Relaxed structures from a DFT study of interstitial B at the coincidence interface of RuAl(110) with Ti-terminated TiN(111)

They can include metastable forms and reference structures, such as a clean host or a free molecule. Learned potentials proposed many of the starting structures, and made any amorphous part.

A periodic cell (Al78BN63Ru78Ti84), relaxed in r2SCAN with the first 68 atoms held:
304
Lattice="-2.9827 8.4365 0 -17.8964 -4.2182 0 0.049 0.2962 22.4024" pbc="T T T"
N -12.57 -0.913 18.349
N -15.535 -0.338 18.343
N -14.607 4.693 18.337
N -14.542 -3.151 18.364
N -17.485 -2.55 18.403
N -9.612 -1.518 18.416
N -18.515 0.248 18.357
N -7.617 0.705 18.439
N -10.617 1.309 18.4
N -13.598 1.882 18.378
N -16.556 2.457 18.387
N -19.497 3.048 18.406
N -8.658 3.514 18.415
N -11.647 4.104 18.364
N -3.623 5.074 18.389
N -6.622 5.694 18.447
N -4.571 7.875 18.431
N -4.587 0.071 18.464
N -2.596 2.283 18.455
N -5.631 2.909 18.454
N -9.627 6.313 18.472
Ti -12.896 -2.577 19.523
Ti -15.791 -1.997 19.533
Ti -11.995 2.434 19.497
Ti -0.883 2.808 19.515
Ti -14.958 3.036 19.514
Ti -12.997 5.222 19.54
Ti -4.922 6.165 19.546
Ti -7.98 -0.923 19.558
Ti -10.929 -0.317 19.562
Ti -13.887 0.222 19.587
Ti -2.849 0.608 19.623
Ti -16.855 0.752 19.596
Ti -5.904 1.201 19.615
Ti -8.972 1.828 19.593
Ti -3.946 3.429 19.582
Ti -17.883 3.623 19.553
Ti -7.011 4.033 19.61
Ti -10.038 4.619 19.611
Ti -1.94 5.539 19.564
Ti -7.95 6.827 19.589
Ti -2.895 8.449 19.572
Ru -15.34 4.634 21.64
Ru -18.453 4.808 21.649
Ru -12.335 0.42 21.672
Ru -9.36 0.365 21.673
Ru -15.378 0.53 21.69
Ru -18.414 0.641 21.697
Ru -0.652 0.641 21.748
Ru -12.19 4.625 21.726
Ru -3.452 4.836 21.716
Ru -6.486 0.363 21.788
Ru -9.165 4.659 21.817
Ru -6.302 4.822 21.774
Al -10.859 -1.746 21.929
Al -13.932 -1.593 21.899
Al -17.003 -1.483 21.92
Ru -3.638 0.549 21.852
Al -13.752 2.548 21.922
Al -10.732 2.527 21.921
Al -16.845 2.63 21.941
Al -7.798 2.546 21.99
Al -4.996 2.647 22.024
Al -2.088 2.718 21.974
Al -19.919 2.755 21.967
Al -10.791 6.669 22.092
Al -4.99 6.977 22.1
Al -7.888 6.814 22.215
Al -16.956 -3.944 1.532
Ru -15.45 -1.872 1.532
Ru -12.426 -1.929 1.524
Al -13.915 0.193 1.492
Al -10.908 0.161 1.501
Al -16.936 0.253 1.504
Ru -15.4 2.316 1.539
Al -16.921 4.442 1.487
Al -13.891 4.387 1.502
Al -2.034 4.493 1.54
Ru -9.43 -1.956 1.598
Ru -18.446 -1.831 1.585
Al -7.959 0.181 1.596
Al -2.047 0.278 1.621
Ru -12.387 2.278 1.553
Ru -9.417 2.285 1.595
Ru -6.465 2.32 1.642
Ru -18.427 2.37 1.558
Ru -3.513 2.365 1.631
Al -10.887 4.371 1.595
Al -4.966 4.462 1.619
Ru -3.51 6.61 1.635
Al -5.018 0.227 1.673
Al -7.907 4.412 1.653
Ru -9.443 6.501 1.731
Ru -6.463 6.576 1.736
Al -13.927 -1.89 3.641
Ru -18.422 0.241 3.642
Ru -15.431 0.223 3.608
Ru -12.418 0.207 3.602
Ru -15.417 4.431 3.615
Ru -18.408 4.455 3.632
Al -16.926 -1.875 3.678
Al -10.937 -1.904 3.675
Ru -9.446 0.205 3.666
Ru -6.481 0.218 3.738
Ru -3.498 0.241 3.748
Ru -0.514 0.248 3.692
Al -16.921 2.338 3.656
Al -13.919 2.319 3.653
Al -10.925 2.319 3.7
Al -2.013 2.348 3.738
Al -19.898 2.354 3.717
Ru -12.432 4.416 3.66
Ru -9.445 4.426 3.727
Ru -6.468 4.447 3.735
Ru -3.487 4.462 3.705
Al -7.96 2.325 3.753
Al -4.986 2.342 3.773
Al -10.959 6.536 3.774
Al -7.963 6.555 3.83
Al -4.97 6.568 3.802
Al -16.953 0.219 5.723
Al -13.914 0.225 5.652
Al -10.929 0.239 5.723
Al -16.908 4.441 5.732
Al -13.935 4.447 5.743
Ru -18.402 -1.894 5.817
Ru -15.414 -1.89 5.757
Ru -12.422 -1.879 5.755
Ru -9.464 -1.87 5.831
Al -7.976 0.239 5.816
Al -1.989 0.227 5.833
Ru -18.406 2.33 5.795
Ru -15.431 2.327 5.752
Ru -12.44 2.351 5.77
Ru -9.459 2.359 5.841
Al -19.884 4.441 5.774
Al -5.007 4.448 5.808
Al -1.971 4.436 5.795
Al -10.961 4.458 5.798
Al -7.975 4.461 5.846
Al -4.989 0.238 5.856
Ru -6.488 2.345 5.882
Ru -3.493 2.337 5.872
Ru -3.477 6.545 5.859
Ru -9.473 6.57 5.89
Ru -6.475 6.566 5.896
Ru -15.393 0.206 7.734
Al -13.879 -1.895 7.821
Ru -12.437 0.273 7.765
Al -13.969 2.372 7.836
Al -16.859 -1.923 7.883
Al -10.945 -1.843 7.906
Ru -18.396 0.176 7.942
Ru -0.465 0.206 7.932
Ru -9.474 0.293 7.902
Al -16.918 2.311 7.872
Al -10.998 2.402 7.909
Ru -18.378 4.409 7.888
Ru -3.527 4.423 7.872
Ru -15.418 4.456 7.86
Ru -12.467 4.49 7.904
Ru -3.477 0.22 7.97
Ru -6.497 0.261 7.97
Al -19.874 2.298 7.952
Al -5.001 2.328 8.007
Al -1.973 2.296 7.97
Al -8.001 2.391 8.005
Ru -9.505 4.495 7.95
Ru -6.497 4.468 7.959
Al -10.984 6.609 7.998
Al -7.986 6.581 8.013
Al -4.968 6.557 7.997
Al -13.918 0.26 9.688
Al -16.631 0.106 9.788
Al -11.038 0.397 9.818
Al -2.272 4.315 9.886
Al -19.768 4.398 9.94
Al -16.83 4.414 9.88
Al -14.027 4.53 9.919
Al -4.97 0.194 10.001
Al -1.866 0.172 9.977
Al -7.996 0.372 9.982
Al -11.105 4.534 9.989
Al -8.083 4.521 9.984
Al -5.02 4.459 9.968
Ru -18.222 -1.878 10.134
Ru -15.185 -1.939 10.066
Ru -12.367 -1.731 10.125
Ru -15.497 2.301 10.107
Ru -12.66 2.409 10.094
Ru -9.495 -1.738 10.24
Ru -18.377 2.174 10.154
Ru -9.642 2.441 10.186
Ru -3.454 6.514 10.198
Ru -9.512 6.632 10.237
Ru -6.465 6.55 10.222
Ru -3.471 2.197 10.264
Ru -6.501 2.435 10.274
B -18.404 0.232 10.926
Ti -12.944 -2.59 12.297
Ti -15.99 -2.006 12.3
Ti -13.889 0.223 12.325
Ti -11.794 2.432 12.303
Ti -14.817 3.017 12.313
Ti -17.882 3.621 12.326
Ti -12.858 5.225 12.324
Ti -1.961 5.663 12.345
Ti -4.976 6.298 12.319
Ti -7.951 6.831 12.327
Ti -7.923 -1.064 12.351
Ti -10.871 -0.462 12.352
Ti -3.067 0.613 12.384
Ti -16.917 0.874 12.403
Ti -5.958 1.194 12.392
Ti -8.839 1.83 12.374
Ti -1.053 2.862 12.381
Ti -3.979 3.423 12.377
Ti -6.883 4.015 12.396
Ti -9.84 4.619 12.415
Ti -3.064 8.456 12.409
N -12.206 0.737 13.441
N -11.233 -2.089 13.474
N -14.261 -1.458 13.451
N -17.25 -0.835 13.515
N -9.241 0.133 13.497
N -1.371 1.154 13.525
N -15.185 1.358 13.485
N -18.211 1.974 13.532
N -10.188 2.95 13.549
N -13.172 3.539 13.499
N -2.345 3.992 13.537
N -16.204 4.138 13.456
N -5.287 4.595 13.53
N -19.236 4.756 13.456
N -8.239 5.172 13.535
N -11.217 5.745 13.514
N -3.317 6.789 13.549
N -6.285 -0.471 13.565
N -4.314 1.764 13.56
N -7.231 2.36 13.576
N -6.302 7.389 13.573
Ti -14.585 -3.144 14.643
Ti -17.558 -2.539 14.694
Ti -9.573 -1.547 14.7
Ti -12.567 -0.936 14.671
Ti -15.551 -0.324 14.682
Ti -18.565 0.293 14.741
Ti -7.614 0.673 14.744
Ti -10.562 1.272 14.691
Ti -13.529 1.862 14.659
Ti -2.645 2.276 14.737
Ti -16.524 2.487 14.684
Ti -19.528 3.104 14.696
Ti -11.563 4.091 14.724
Ti -14.564 4.697 14.674
Ti -3.647 5.133 14.725
Ti -6.615 5.704 14.721
Ti -9.576 6.295 14.732
Ti -4.646 0.08 14.769
Ti -5.611 2.89 14.765
Ti -8.572 3.497 14.765
Ti -4.634 7.918 14.752
N -12.904 -2.609 15.907
N -15.881 -2.009 15.922
N -10.919 -0.393 15.934
N -13.896 0.204 15.911
N -16.874 0.805 15.934
N -11.906 2.413 15.936
N -14.89 3.012 15.916
N -17.873 3.621 15.93
N -12.907 5.234 15.936
N -7.933 -0.991 15.98
N -2.973 0.617 15.997
N -5.95 1.221 16.009
N -8.927 1.819 15.978
N -0.976 2.814 15.964
N -3.963 3.427 15.985
N -6.945 4.04 16.001
N -9.924 4.641 15.981
N -1.972 5.635 15.963
N -4.959 6.241 15.99
N -7.936 6.846 16.006
N -2.964 8.445 15.959
Ti -14.21 -1.47 17.147
Ti -13.264 3.557 17.15
Ti -11.239 -2.058 17.172
Ti -17.203 -0.879 17.171
Ti -6.282 -0.451 17.242
Ti -9.281 0.163 17.214
Ti -12.26 0.757 17.182
Ti -1.289 1.14 17.23
Ti -15.222 1.345 17.192
Ti -18.196 1.922 17.199
Ti -7.273 2.354 17.241
Ti -10.273 2.961 17.191
Ti -2.315 3.939 17.213
Ti -16.228 4.161 17.157
Ti -5.305 4.563 17.238
Ti -19.191 4.756 17.195
Ti -11.267 5.78 17.224
Ti -3.266 6.754 17.212
Ti -6.265 7.376 17.244
Ti -4.27 1.752 17.274
Ti -8.296 5.192 17.26

A periodic cell (Al78BN63Ru78Ti84), relaxed in r2SCAN with the first 68 atoms held:
304
Lattice="-2.9827 8.4365 0 -17.8964 -4.2182 0 0.049 0.2962 22.4024" pbc="T T T"
N -12.57 -0.913 18.349
N -15.535 -0.338 18.343
N -14.607 4.693 18.337
N -14.542 -3.151 18.364
N -17.485 -2.55 18.403
N -9.612 -1.518 18.416
N -18.515 0.248 18.357
N -7.617 0.705 18.439
N -10.617 1.309 18.4
N -13.598 1.882 18.378
N -16.556 2.457 18.387
N -19.497 3.048 18.406
N -8.658 3.514 18.415
N -11.647 4.104 18.364
N -3.623 5.074 18.389
N -6.622 5.694 18.447
N -4.571 7.875 18.431
N -4.587 0.071 18.464
N -2.596 2.283 18.455
N -5.631 2.909 18.454
N -9.627 6.313 18.472
Ti -12.896 -2.577 19.523
Ti -15.791 -1.997 19.533
Ti -11.995 2.434 19.497
Ti -0.883 2.808 19.515
Ti -14.958 3.036 19.514
Ti -12.997 5.222 19.54
Ti -4.922 6.165 19.546
Ti -7.98 -0.923 19.558
Ti -10.929 -0.317 19.562
Ti -13.887 0.222 19.587
Ti -2.849 0.608 19.623
Ti -16.855 0.752 19.596
Ti -5.904 1.201 19.615
Ti -8.972 1.828 19.593
Ti -3.946 3.429 19.582
Ti -17.883 3.623 19.553
Ti -7.011 4.033 19.61
Ti -10.038 4.619 19.611
Ti -1.94 5.539 19.564
Ti -7.95 6.827 19.589
Ti -2.895 8.449 19.572
Ru -15.34 4.634 21.64
Ru -18.453 4.808 21.649
Ru -12.335 0.42 21.672
Ru -9.36 0.365 21.673
Ru -15.378 0.53 21.69
Ru -18.414 0.641 21.697
Ru -0.652 0.641 21.748
Ru -12.19 4.625 21.726
Ru -3.452 4.836 21.716
Ru -6.486 0.363 21.788
Ru -9.165 4.659 21.817
Ru -6.302 4.822 21.774
Al -10.859 -1.746 21.929
Al -13.932 -1.593 21.899
Al -17.003 -1.483 21.92
Ru -3.638 0.549 21.852
Al -13.752 2.548 21.922
Al -10.732 2.527 21.921
Al -16.845 2.63 21.941
Al -7.798 2.546 21.99
Al -4.996 2.647 22.024
Al -2.088 2.718 21.974
Al -19.919 2.755 21.967
Al -10.791 6.669 22.092
Al -4.99 6.977 22.1
Al -7.888 6.814 22.215
Al -16.952 -3.94 1.524
Ru -15.442 -1.867 1.529
Ru -12.417 -1.922 1.521
Al -13.901 0.198 1.487
Al -10.9 0.167 1.505
Al -16.93 0.257 1.5
Ru -15.391 2.32 1.533
Ru -12.376 2.283 1.549
Al -16.911 4.446 1.48
Al -13.879 4.39 1.496
Al -2.03 4.496 1.538
Ru -9.423 -1.95 1.599
Ru -18.441 -1.827 1.582
Al -7.952 0.186 1.599
Al -2.046 0.281 1.616
Ru -9.41 2.29 1.597
Ru -6.461 2.325 1.643
Ru -18.421 2.374 1.552
Ru -3.51 2.369 1.628
Al -10.878 4.376 1.596
Al -4.966 4.465 1.619
Ru -3.508 6.613 1.631
Al -5.016 0.231 1.672
Al -7.898 4.417 1.662
Ru -9.438 6.506 1.732
Ru -6.46 6.579 1.735
Al -13.908 -1.882 3.633
Ru -18.411 0.246 3.633
Ru -15.41 0.229 3.596
Ru -12.404 0.215 3.607
Al -16.903 2.345 3.639
Al -13.896 2.327 3.64
Ru -15.396 4.44 3.602
Ru -18.395 4.463 3.614
Al -16.911 -1.866 3.668
Al -10.923 -1.892 3.677
Ru -9.431 0.216 3.672
Ru -6.471 0.226 3.743
Ru -3.492 0.246 3.743
Ru -0.505 0.256 3.678
Al -10.913 2.327 3.701
Al -19.891 2.361 3.699
Al -2.008 2.355 3.731
Ru -12.416 4.428 3.659
Ru -9.432 4.435 3.732
Ru -6.45 4.454 3.75
Ru -3.483 4.468 3.702
Al -7.945 2.335 3.759
Al -4.976 2.349 3.775
Al -10.945 6.546 3.777
Al -7.954 6.56 3.829
Al -4.963 6.575 3.795
Ru -15.389 -1.88 5.738
Al -16.909 0.23 5.694
Al -13.905 0.239 5.663
Al -10.913 0.255 5.729
Ru -15.398 2.347 5.724
Al -19.867 4.455 5.748
Al -16.878 4.454 5.701
Al -13.913 4.467 5.739
Ru -18.387 -1.884 5.797
Ru -12.405 -1.86 5.755
Ru -9.445 -1.851 5.835
Al -1.983 0.238 5.813
Al -7.953 0.256 5.829
Ru -18.387 2.339 5.758
Ru -12.425 2.365 5.771
Ru -9.442 2.373 5.845
Al -1.984 4.447 5.776
Al -10.947 4.472 5.803
Ru -3.462 6.562 5.838
Al -4.972 0.249 5.861
Ru -3.477 2.346 5.872
Ru -6.463 2.362 5.891
Al -7.956 4.472 5.853
Al -4.96 4.46 5.852
Ru -9.456 6.584 5.895
Ru -6.46 6.572 5.89
Ru -15.39 0.222 7.75
Al -16.845 -1.892 7.844
Al -13.86 -1.86 7.819
Ru -12.417 0.296 7.773
Al -16.864 2.338 7.793
Al -13.963 2.387 7.832
Ru -18.332 4.441 7.827
Ru -15.399 4.484 7.85
Al -10.928 -1.82 7.911
Ru -18.373 0.206 7.857
Ru -0.461 0.213 7.892
Ru -9.454 0.311 7.912
Al -19.844 2.332 7.894
Al -10.98 2.424 7.912
Ru -12.454 4.51 7.907
Ru -3.447 0.239 7.967
Ru -6.461 0.285 7.985
Al -1.946 2.323 7.964
Al -7.98 2.407 8.008
Al -4.952 2.361 8.019
Ru -3.447 4.449 7.955
Ru -9.485 4.516 7.952
Ru -6.474 4.48 7.971
Al -10.961 6.632 8.002
Al -7.958 6.601 8.015
Al -4.956 6.554 7.963
Al -13.915 0.3 9.688
Al -16.788 0.094 9.774
Al -11.019 0.424 9.829
Al -19.736 4.595 9.81
Al -16.833 4.45 9.872
Al -14.034 4.539 9.919
Al -4.898 0.236 10.015
Al -1.84 0.165 9.976
Al -7.974 0.39 9.989
Ru -18.299 2.213 10.007
Al -1.916 4.345 9.97
Al -4.971 4.444 9.979
Al -8.066 4.544 9.987
Al -11.087 4.563 9.987
Ru -18.221 -1.906 10.138
Ru -15.172 -1.86 10.054
Ru -12.351 -1.708 10.134
Ru -15.531 2.275 10.114
Ru -12.652 2.439 10.089
Ru -3.401 6.477 10.139
Ru -9.477 -1.721 10.24
Ru -9.621 2.469 10.188
Ru -6.424 6.554 10.223
Ru -9.48 6.666 10.235
Ru -3.373 2.273 10.266
Ru -6.475 2.448 10.276
B -19.691 3.017 11.114
Ti -12.961 -2.594 12.295
Ti -16.006 -1.984 12.295
Ti -7.932 -1.067 12.346
Ti -13.901 0.221 12.316
Ti -16.937 0.858 12.343
Ti -11.802 2.432 12.302
Ti -14.839 3.023 12.302
Ti -17.952 3.634 12.344
Ti -12.871 5.223 12.32
Ti -4.985 6.285 12.329
Ti -7.949 6.829 12.326
Ti -10.886 -0.467 12.354
Ti -3.056 0.605 12.391
Ti -5.968 1.181 12.387
Ti -8.846 1.822 12.376
Ti -1.063 2.803 12.361
Ti -3.962 3.412 12.374
Ti -6.883 4.008 12.395
Ti -9.844 4.617 12.418
Ti -3.018 8.435 12.417
Ti -2.004 5.647 12.501
N -14.271 -1.458 13.449
N -12.219 0.737 13.436
N -16.263 -3.66 13.508
N -11.243 -2.09 13.475
N -17.27 -0.836 13.492
N -9.248 0.128 13.498
N -1.381 1.159 13.536
N -15.233 1.353 13.454
N -18.21 1.966 13.535
N -10.195 2.946 13.547
N -13.185 3.536 13.493
N -16.219 4.139 13.458
N -5.292 4.584 13.536
N -8.243 5.166 13.534
N -11.225 5.741 13.511
N -6.287 -0.478 13.565
N -4.321 1.752 13.554
N -7.237 2.353 13.573
N -2.356 3.955 13.562
N -3.327 6.785 13.59
N -6.3 7.38 13.573
Ti -13.545 1.858 14.649
Ti -14.575 -3.138 14.652
Ti -17.573 -2.528 14.699
Ti -9.577 -1.55 14.699
Ti -12.58 -0.934 14.667
Ti -15.572 -0.326 14.67
Ti -18.558 0.274 14.729
Ti -7.619 0.668 14.742
Ti -10.575 1.27 14.69
Ti -2.653 2.291 14.741
Ti -16.539 2.481 14.672
Ti -11.57 4.088 14.721
Ti -14.565 4.696 14.674
Ti -6.624 5.701 14.725
Ti -9.582 6.29 14.73
Ti -4.646 0.072 14.773
Ti -5.619 2.881 14.758
Ti -19.532 3.101 14.757
Ti -8.579 3.492 14.765
Ti -3.665 5.104 14.755
Ti -4.633 7.916 14.757
N -12.908 -2.608 15.908
N -15.883 -2.008 15.924
N -10.924 -0.394 15.933
N -13.904 0.204 15.907
N -16.878 0.803 15.929
N -11.916 2.41 15.931
N -14.898 3.01 15.911
N -17.871 3.62 15.937
N -12.911 5.231 15.935
N -7.937 -0.994 15.979
N -2.976 0.61 15.998
N -5.954 1.217 16.007
N -8.932 1.816 15.977
N -0.978 2.809 15.97
N -3.975 3.417 15.997
N -6.949 4.036 16
N -9.93 4.637 15.979
N -1.973 5.625 15.976
N -4.965 6.243 15.995
N -7.939 6.842 16.006
N -2.968 8.446 15.972
Ti -14.211 -1.465 17.15
Ti -13.267 3.555 17.147
Ti -11.244 -2.059 17.169
Ti -17.203 -0.877 17.176
Ti -6.285 -0.453 17.239
Ti -9.282 0.163 17.214
Ti -12.262 0.758 17.181
Ti -1.292 1.134 17.232
Ti -15.222 1.344 17.187
Ti -18.195 1.92 17.206
Ti -7.275 2.352 17.242
Ti -10.275 2.96 17.19
Ti -2.312 3.939 17.217
Ti -16.231 4.159 17.156
Ti -5.309 4.56 17.241
Ti -19.193 4.758 17.198
Ti -11.27 5.778 17.223
Ti -3.272 6.753 17.224
Ti -4.272 1.75 17.275
Ti -8.299 5.191 17.258
Ti -6.27 7.372 17.252

A periodic cell (Al78BN63Ru78Ti84), relaxed in r2SCAN with the first 68 atoms held:
304
Lattice="-2.9827 8.4365 0 -17.8964 -4.2182 0 0.049 0.2962 22.4024" pbc="T T T"
N -12.57 -0.913 18.349
N -15.535 -0.338 18.343
N -14.607 4.693 18.337
N -14.542 -3.151 18.364
N -17.485 -2.55 18.403
N -9.612 -1.518 18.416
N -18.515 0.248 18.357
N -7.617 0.705 18.439
N -10.617 1.309 18.4
N -13.598 1.882 18.378
N -16.556 2.457 18.387
N -19.497 3.048 18.406
N -8.658 3.514 18.415
N -11.647 4.104 18.364
N -3.623 5.074 18.389
N -6.622 5.694 18.447
N -4.571 7.875 18.431
N -4.587 0.071 18.464
N -2.596 2.283 18.455
N -5.631 2.909 18.454
N -9.627 6.313 18.472
Ti -12.896 -2.577 19.523
Ti -15.791 -1.997 19.533
Ti -11.995 2.434 19.497
Ti -0.883 2.808 19.515
Ti -14.958 3.036 19.514
Ti -12.997 5.222 19.54
Ti -4.922 6.165 19.546
Ti -7.98 -0.923 19.558
Ti -10.929 -0.317 19.562
Ti -13.887 0.222 19.587
Ti -2.849 0.608 19.623
Ti -16.855 0.752 19.596
Ti -5.904 1.201 19.615
Ti -8.972 1.828 19.593
Ti -3.946 3.429 19.582
Ti -17.883 3.623 19.553
Ti -7.011 4.033 19.61
Ti -10.038 4.619 19.611
Ti -1.94 5.539 19.564
Ti -7.95 6.827 19.589
Ti -2.895 8.449 19.572
Ru -15.34 4.634 21.64
Ru -18.453 4.808 21.649
Ru -12.335 0.42 21.672
Ru -9.36 0.365 21.673
Ru -15.378 0.53 21.69
Ru -18.414 0.641 21.697
Ru -0.652 0.641 21.748
Ru -12.19 4.625 21.726
Ru -3.452 4.836 21.716
Ru -6.486 0.363 21.788
Ru -9.165 4.659 21.817
Ru -6.302 4.822 21.774
Al -10.859 -1.746 21.929
Al -13.932 -1.593 21.899
Al -17.003 -1.483 21.92
Ru -3.638 0.549 21.852
Al -13.752 2.548 21.922
Al -10.732 2.527 21.921
Al -16.845 2.63 21.941
Al -7.798 2.546 21.99
Al -4.996 2.647 22.024
Al -2.088 2.718 21.974
Al -19.919 2.755 21.967
Al -10.791 6.669 22.092
Al -4.99 6.977 22.1
Al -7.888 6.814 22.215
Al -16.956 -3.966 1.532
Ru -12.43 -1.954 1.525
Ru -15.45 -1.895 1.533
Al -10.917 0.139 1.51
Al -16.938 0.232 1.505
Al -13.911 0.172 1.492
Ru -15.401 2.29 1.541
Al -16.92 4.419 1.488
Al -13.893 4.364 1.501
Al -2.031 4.47 1.543
Ru -9.433 -1.981 1.599
Ru -18.445 -1.856 1.587
Al -7.961 0.157 1.591
Al -2.048 0.255 1.62
Ru -18.428 2.346 1.559
Ru -12.389 2.253 1.554
Ru -9.419 2.26 1.596
Ru -6.467 2.295 1.64
Ru -3.513 2.34 1.629
Al -10.889 4.349 1.594
Al -4.974 4.438 1.612
Ru -3.511 6.584 1.636
Al -5.021 0.204 1.669
Al -7.907 4.389 1.657
Ru -9.444 6.475 1.729
Ru -6.464 6.55 1.735
Al -13.933 -1.94 3.648
Ru -18.418 0.193 3.646
Ru -15.428 0.175 3.608
Ru -12.435 0.159 3.619
Ru -18.41 4.403 3.631
Ru -15.418 4.384 3.617
Al -16.925 -1.924 3.679
Al -10.943 -1.948 3.677
Ru -9.445 0.16 3.659
Ru -6.483 0.173 3.734
Ru -3.503 0.195 3.743
Ru -0.516 0.201 3.688
Al -19.899 2.303 3.719
Al -16.919 2.289 3.66
Al -13.925 2.271 3.658
Al -10.933 2.269 3.699
Al -2.018 2.303 3.735
Ru -12.436 4.37 3.659
Ru -9.448 4.379 3.725
Ru -6.465 4.404 3.742
Ru -3.503 4.417 3.692
Al -7.959 2.283 3.752
Al -4.992 2.296 3.769
Al -10.958 6.488 3.769
Al -7.966 6.506 3.828
Al -4.975 6.523 3.802
Al -16.901 0.146 5.721
Al -13.969 0.153 5.7
Al -10.923 0.171 5.703
Al -16.909 4.37 5.731
Al -13.937 4.379 5.747
Al -2.032 4.371 5.749
Ru -18.41 -1.96 5.815
Ru -15.424 -1.969 5.764
Ru -12.431 -1.949 5.762
Ru -9.459 -1.936 5.822
Al -7.968 0.179 5.809
Al -2.003 0.164 5.82
Ru -18.406 2.248 5.801
Ru -15.439 2.264 5.765
Ru -12.453 2.275 5.774
Ru -9.46 2.296 5.833
Al -19.884 4.37 5.769
Al -10.966 4.389 5.795
Al -7.978 4.398 5.843
Al -4.989 4.388 5.839
Al -4.996 0.173 5.853
Ru -6.484 2.288 5.883
Ru -3.506 2.267 5.868
Ru -9.474 6.506 5.889
Ru -6.479 6.499 5.897
Ru -3.483 6.487 5.856
Ru -12.419 0.177 7.737
Al -13.884 -1.982 7.821
Ru -18.452 0.095 7.806
Al -13.987 2.248 7.849
Al -16.889 -2.026 7.893
Al -10.932 -1.947 7.885
Ru -15.451 0.098 7.862
Ru -0.485 0.096 7.907
Ru -9.469 0.213 7.879
Al -16.926 2.212 7.905
Al -10.996 2.318 7.897
Ru -18.372 4.332 7.88
Ru -15.425 4.343 7.877
Ru -3.491 4.343 7.932
Ru -12.47 4.394 7.9
Ru -9.508 4.418 7.946
Ru -3.487 0.137 7.964
Ru -6.492 0.195 7.973
Al -19.876 2.224 7.96
Al -1.998 2.199 7.964
Al -8.008 2.314 7.997
Al -4.992 2.266 8.018
Ru -6.508 4.391 7.962
Al -4.976 6.45 7.995
Al -10.981 6.529 7.992
Al -7.996 6.506 8.017
Al -13.758 0.106 9.68
Al -17.207 -0.011 9.795
Al -11.015 0.266 9.785
Al -19.774 4.275 9.912
Al -16.809 4.289 9.906
Al -2 4.252 9.938
Al -13.995 4.392 9.906
Ru -15.225 -2 10.033
Al -1.909 0.005 9.974
Al -4.95 0.154 10.011
Al -8.009 0.304 9.966
Al -8.105 4.432 9.99
Al -5.019 4.368 9.965
Al -11.101 4.454 9.984
Ru -12.324 -1.911 10.092
Ru -12.641 2.304 10.092
Ru -18.315 -2.177 10.172
Ru -9.48 -1.815 10.227
Ru -15.513 1.974 10.197
Ru -18.407 2.197 10.191
Ru -9.67 2.345 10.176
Ru -3.442 6.357 10.208
Ru -6.484 6.46 10.22
Ru -9.511 6.567 10.245
Ru -3.427 2.193 10.261
Ru -6.529 2.362 10.266
B -15.479 -0.072 10.907
Ti -12.942 -2.575 12.311
Ti -15.984 -1.894 12.299
Ti -11.795 2.447 12.317
Ti -1.043 2.851 12.345
Ti -14.828 3.046 12.324
Ti -17.906 3.649 12.348
Ti -12.873 5.245 12.314
Ti -1.995 5.749 12.343
Ti -4.981 6.306 12.314
Ti -7.945 6.834 12.332
Ti -7.913 -1.059 12.356
Ti -10.863 -0.42 12.365
Ti -13.892 0.26 12.36
Ti -3.051 0.627 12.372
Ti -16.875 0.901 12.387
Ti -5.939 1.209 12.394
Ti -8.827 1.847 12.366
Ti -3.948 3.444 12.358
Ti -6.874 4.028 12.404
Ti -9.841 4.632 12.41
Ti -3.058 8.494 12.383
N -16.265 -3.633 13.453
N -11.234 -2.066 13.473
N -14.255 -1.425 13.472
N -17.266 -0.795 13.503
N -9.23 0.148 13.493
N -12.184 0.766 13.47
N -1.363 1.186 13.511
N -15.2 1.392 13.518
N -18.228 2.006 13.537
N -10.182 2.963 13.549
N -13.179 3.553 13.496
N -2.337 4.025 13.506
N -16.212 4.165 13.461
N -5.276 4.605 13.525
N -8.235 5.179 13.535
N -11.216 5.756 13.512
N -6.277 -0.461 13.56
N -4.299 1.778 13.551
N -7.221 2.37 13.578
N -3.321 6.824 13.55
N -6.297 7.4 13.567
Ti -14.585 -3.123 14.647
Ti -17.561 -2.509 14.688
Ti -9.568 -1.533 14.7
Ti -12.557 -0.919 14.686
Ti -15.568 -0.302 14.712
Ti -18.574 0.328 14.708
Ti -7.605 0.684 14.741
Ti -10.547 1.289 14.699
Ti -13.523 1.887 14.682
Ti -2.638 2.307 14.722
Ti -16.541 2.517 14.686
Ti -19.531 3.131 14.712
Ti -11.564 4.107 14.723
Ti -14.566 4.714 14.674
Ti -3.637 5.14 14.709
Ti -6.61 5.716 14.726
Ti -9.572 6.303 14.732
Ti -4.633 7.942 14.742
Ti -4.638 0.09 14.767
Ti -5.6 2.902 14.761
Ti -8.565 3.508 14.764
N -12.904 -2.596 15.911
N -15.883 -1.997 15.928
N -10.914 -0.383 15.936
N -13.896 0.217 15.921
N -16.883 0.82 15.936
N -11.904 2.425 15.939
N -14.893 3.026 15.921
N -17.879 3.637 15.934
N -12.905 5.243 15.936
N -7.93 -0.985 15.979
N -2.969 0.629 15.991
N -5.944 1.229 16.007
N -8.918 1.827 15.981
N -0.975 2.832 15.952
N -3.961 3.437 15.982
N -6.94 4.047 15.999
N -9.922 4.647 15.98
N -1.974 5.647 15.958
N -4.955 6.256 15.985
N -7.931 6.853 16.004
N -2.966 8.463 15.957
Ti -14.211 -1.461 17.149
Ti -11.237 -2.055 17.171
Ti -17.209 -0.873 17.171
Ti -6.28 -0.448 17.24
Ti -9.278 0.166 17.214
Ti -12.259 0.762 17.186
Ti -1.291 1.141 17.228
Ti -15.221 1.351 17.194
Ti -18.196 1.925 17.198
Ti -7.27 2.357 17.24
Ti -10.272 2.966 17.189
Ti -13.264 3.564 17.155
Ti -2.314 3.943 17.208
Ti -16.23 4.169 17.158
Ti -5.303 4.567 17.238
Ti -19.193 4.765 17.194
Ti -11.265 5.784 17.224
Ti -3.27 6.758 17.211
Ti -6.265 7.38 17.247
Ti -4.267 1.756 17.271
Ti -8.294 5.196 17.258
